Relaxed structures: Fm-3m KI(100) on C2/c Y2MoO6(100)

5 cells of KI(100) on 2 of Y2MoO6(100), with [031] along [001]; the film is strained by −1.0% and −3.8% in the plane and +0.5% along its normal. The learned potential PET-MAD placed the film on the substrate, for up to three pairs of terminations. DFT then relaxed up to 6 Å on each side of the interface, with the rest of the substrate held and the rest of the film rigid, and the same atoms of each slab alone.

The interface (30 I, 30 K, 24 Mo, 144 O and 48 Y atoms), relaxed in r2SCAN+rVV10:
276
Lattice="10.6698 0 0 0 10.9804 0 0 0 57.6" pbc="T T F"
O 3.603 5.005 7.227
O 8.938 5.005 7.227
O 0.936 5.978 7.229
O 6.271 5.978 7.229
O 0.017 2.882 7.326
O 5.352 2.882 7.326
O 2.686 8.1 7.326
O 8.021 8.1 7.326
Mo 4.388 4.005 8.34
Mo 9.723 4.005 8.34
Mo 1.724 6.979 8.34
Mo 7.059 6.979 8.34
Y 1.41 1.5 8.517
Y 6.745 1.5 8.517
Y 4.078 9.481 8.518
Y 9.413 9.481 8.518
O 3.019 3.053 9.135
O 8.354 3.053 9.135
O 0.352 7.928 9.135
O 5.687 7.928 9.135
O 2.925 0.168 9.344
O 8.26 0.168 9.344
O 0.258 10.813 9.338
O 5.593 10.813 9.338
O 5.158 5.09 9.606
O 10.492 5.09 9.606
O 2.49 5.893 9.608
O 7.825 5.893 9.608
O 0.397 2.539 9.964
O 5.732 2.539 9.964
O 3.063 8.442 9.963
O 8.398 8.442 9.963
Y 4.227 1.208 10.916
Y 9.562 1.208 10.916
Y 1.598 4.097 10.873
Y 6.933 4.097 10.873
Y 4.266 6.885 10.871
Y 9.601 6.885 10.871
Y 1.561 9.774 10.913
Y 6.896 9.774 10.913
O 2.837 2.594 12.017
O 8.172 2.594 12.017
O 0.168 8.388 12.017
O 5.503 8.388 12.017
O 3.375 5.149 12.143
O 8.71 5.149 12.143
O 0.707 5.832 12.143
O 6.042 5.832 12.143
O 0.273 0.193 12.297
O 5.608 0.193 12.297
O 2.94 10.788 12.298
O 8.275 10.788 12.298
O 0.076 3.07 12.541
O 5.411 3.07 12.541
O 2.744 7.911 12.541
O 8.079 7.911 12.541
Mo 4.012 3.936 13.294
Mo 9.347 3.936 13.294
Mo 1.344 7.044 13.294
Mo 6.679 7.044 13.294
Y 1.73 1.275 13.518
Y 7.064 1.275 13.518
Y 4.397 9.706 13.518
Y 9.732 9.706 13.518
O 2.785 3.242 14.455
O 8.119 3.242 14.455
O 0.117 7.738 14.455
O 5.452 7.738 14.455
O 4.827 4.932 14.553
O 10.162 4.932 14.553
O 2.159 6.049 14.553
O 7.494 6.049 14.553
O 3.52 0.559 15.002
O 8.855 0.559 15.002
O 0.852 10.422 15.002
O 6.187 10.422 15.002
O 0.227 2.248 15.101
O 5.562 2.248 15.101
O 2.895 8.732 15.101
O 8.23 8.732 15.101
Y 1.282 4.216 16.037
Y 6.617 4.216 16.037
Y 3.95 6.765 16.037
Y 9.284 6.765 16.037
Mo 4.335 1.554 16.261
Mo 9.67 1.554 16.261
Mo 1.667 9.427 16.261
Mo 7.002 9.427 16.261
O 2.936 2.421 17.014
O 8.27 2.421 17.014
O 0.268 8.56 17.014
O 5.603 8.56 17.014
O 2.734 5.289 17.23
O 8.069 5.289 17.23
O 0.066 5.691 17.23
O 5.401 5.691 17.23
O 4.976 0.342 17.412
O 10.311 0.342 17.412
O 2.309 10.639 17.412
O 7.644 10.639 17.412
O 0.18 2.897 17.52
O 5.515 2.897 17.52
O 2.848 8.083 17.52
O 8.182 8.083 17.52
Y 1.448 1.484 18.65
Y 6.783 1.484 18.65
Y 4.116 4.308 18.65
Y 9.451 4.308 18.65
Y 1.448 6.672 18.65
Y 6.783 6.672 18.65
Y 4.116 9.496 18.65
Y 9.451 9.496 18.65
O 2.717 2.897 19.78
O 8.052 2.897 19.78
O 0.049 8.083 19.78
O 5.384 8.083 19.78
O 3.255 0.342 19.887
O 8.59 0.342 19.887
O 0.588 10.639 19.887
O 5.923 10.639 19.887
O 0.163 5.289 20.069
O 5.498 5.289 20.069
O 2.831 5.691 20.069
O 8.166 5.691 20.069
O 5.296 2.421 20.285
O 10.631 2.421 20.285
O 2.629 8.56 20.285
O 7.964 8.56 20.285
Mo 3.897 1.554 21.038
Mo 9.232 1.554 21.038
Mo 1.23 9.427 21.038
Mo 6.564 9.427 21.038
Y 1.615 4.216 21.262
Y 6.95 4.216 21.262
Y 4.282 6.765 21.262
Y 9.617 6.765 21.262
O 2.67 2.248 22.199
O 8.005 2.248 22.199
O 0.002 8.732 22.199
O 5.337 8.732 22.199
O 4.712 0.559 22.297
O 10.047 0.559 22.297
O 2.045 10.422 22.297
O 7.38 10.422 22.297
O 3.405 4.932 22.746
O 8.74 4.932 22.746
O 0.738 6.049 22.746
O 6.072 6.049 22.746
O 0.113 3.242 22.844
O 5.447 3.242 22.844
O 2.78 7.738 22.844
O 8.115 7.738 22.844
Y 1.167 1.275 23.781
Y 6.502 1.275 23.781
Y 3.835 9.706 23.781
Y 9.17 9.706 23.781
Mo 4.22 3.936 24.005
Mo 9.555 3.936 24.005
Mo 1.553 7.044 24.005
Mo 6.888 7.044 24.005
O 2.822 3.067 24.723
O 8.155 3.08 24.733
O 0.152 7.911 24.728
O 5.481 7.895 24.728
O 2.625 0.197 24.966
O 7.96 0.207 25.023
O 5.3 10.774 25.002
O 10.618 10.788 25.001
O 10.201 5.152 25.142
O 2.202 5.831 25.149
O 4.859 5.143 25.162
O 7.526 5.831 25.152
O 0.06 2.591 25.292
O 5.405 2.6 25.271
O 2.724 8.384 25.274
O 8.052 8.392 25.274
Y 4.01 1.203 26.356
Y 9.347 1.199 26.415
Y 1.327 4.067 26.4
Y 6.649 4.082 26.425
Y 3.986 6.911 26.403
Y 9.306 6.905 26.404
Y 1.319 9.761 26.361
Y 6.697 9.801 26.414
O 2.576 2.585 27.381
O 7.9 2.586 27.407
O 5.207 8.435 27.396
O 10.526 8.406 27.382
O 8.429 5.12 27.635
O 0.445 5.852 27.599
O 3.11 5.129 27.677
O 5.753 5.92 27.675
O 2.676 10.84 27.795
O 5.341 0.179 27.919
O 0.001 0.136 27.953
O 8.018 10.837 27.986
O 5.222 3.027 28.111
O 2.572 7.943 28.116
O 7.854 8.011 28.11
O 10.589 3.036 28.17
Y 1.524 1.423 28.792
Y 6.822 1.474 28.844
Mo 1.219 6.935 28.847
Y 4.112 9.585 28.79
Mo 3.838 3.964 28.886
Mo 9.194 4.013 28.872
Mo 6.444 7.115 28.871
Y 9.51 9.491 28.865
O 0.25 7.964 29.92
O 2.82 2.931 29.955
O 8.203 3.01 29.99
O 9.929 5.098 29.961
O 1.981 5.938 30.014
O 7.241 6.111 29.997
O 5.45 8.15 29.982
O 4.687 4.873 30.05
I 2.034 10.577 31.429
I 5.931 1.28 31.953
K 7.123 4.663 32.054
I 8.572 8.791 32.087
K 0.871 6.95 32.283
K 2.952 3.011 32.537
K 5.253 8.985 32.562
K 9.317 0.92 32.776
I 10.406 3.919 33.091
I 4.092 6.043 33.171
K 8.36 8.22 36.034
I 9.43 0.553 36.222
K 6.24 1.714 36.232
I 3.032 2.709 36.213
I 7.294 4.957 36.241
I 0.891 7.233 36.211
I 5.191 9.418 36.153
K 1.974 10.447 36.285
K 10.521 3.923 36.383
K 4.086 6.063 36.415
K 9.436 0.581 39.774
I 6.235 1.679 39.774
K 3.034 2.777 39.774
I 10.503 3.876 39.774
K 7.302 4.974 39.774
I 4.101 6.072 39.774
K 0.9 7.17 39.774
I 8.369 8.268 39.774
K 5.168 9.366 39.774
I 1.967 10.464 39.774
I 9.436 0.581 43.299
K 6.235 1.679 43.299
I 3.034 2.777 43.299
K 10.503 3.876 43.299
I 7.302 4.974 43.299
K 4.101 6.072 43.299
I 0.9 7.17 43.299
K 8.369 8.268 43.299
I 5.168 9.366 43.299
K 1.967 10.464 43.299
K 9.444 0.586 46.824
I 6.244 1.683 46.796
K 3.042 2.782 46.824
I 10.512 3.879 46.796
K 7.31 4.978 46.824
I 4.11 6.075 46.796
K 0.908 7.174 46.824
I 8.378 8.271 46.796
K 5.176 9.37 46.824
I 1.976 10.467 46.796
I 9.441 0.583 50.348
K 6.241 1.681 50.285
I 3.039 2.779 50.348
K 10.508 3.877 50.285
I 7.307 4.975 50.348
K 4.107 6.073 50.285
I 0.905 7.171 50.348
K 8.375 8.269 50.285
I 5.173 9.367 50.348
K 1.973 10.465 50.285

The strained slab of Fm-3m KI(100) alone (30 I and 30 K atoms), relaxed in r2SCAN+rVV10:
60
Lattice="10.6698 0 0 0 10.9804 0 0 0 30.72" pbc="T T F"
I 6.251 1.684 6.549
I 10.519 3.88 6.549
I 4.117 6.076 6.549
I 8.385 8.273 6.549
I 1.983 10.469 6.549
K 9.453 0.586 6.617
K 3.051 2.782 6.617
K 7.319 4.978 6.617
K 0.917 7.174 6.617
K 5.185 9.37 6.617
I 9.45 0.584 10.102
K 6.25 1.682 10.073
I 3.048 2.78 10.102
K 10.518 3.878 10.073
I 7.316 4.976 10.102
K 4.116 6.074 10.073
I 0.914 7.172 10.102
K 8.383 8.27 10.073
I 5.182 9.368 10.102
K 1.982 10.466 10.073
K 9.447 0.584 13.597
I 6.246 1.682 13.597
K 3.045 2.78 13.597
I 10.514 3.878 13.597
K 7.313 4.976 13.597
I 4.112 6.074 13.597
K 0.911 7.172 13.597
I 8.38 8.27 13.597
K 5.179 9.368 13.597
I 1.978 10.466 13.597
I 9.447 0.584 17.122
K 6.246 1.682 17.122
I 3.045 2.78 17.122
K 10.514 3.878 17.122
I 7.313 4.976 17.122
K 4.112 6.074 17.122
I 0.911 7.172 17.122
K 8.38 8.27 17.122
I 5.179 9.368 17.122
K 1.978 10.466 17.122
K 9.455 0.588 20.646
I 6.255 1.685 20.619
K 3.053 2.784 20.646
I 10.523 3.881 20.619
K 7.321 4.98 20.646
I 4.121 6.077 20.619
K 0.919 7.176 20.646
I 8.389 8.273 20.619
K 5.187 9.372 20.646
I 1.987 10.469 20.619
K 6.251 1.683 24.107
K 10.519 3.879 24.107
K 4.117 6.075 24.107
K 8.385 8.271 24.107
K 1.984 10.467 24.107
I 9.451 0.586 24.171
I 3.05 2.782 24.171
I 7.317 4.978 24.171
I 0.915 7.174 24.171
I 5.183 9.37 24.171
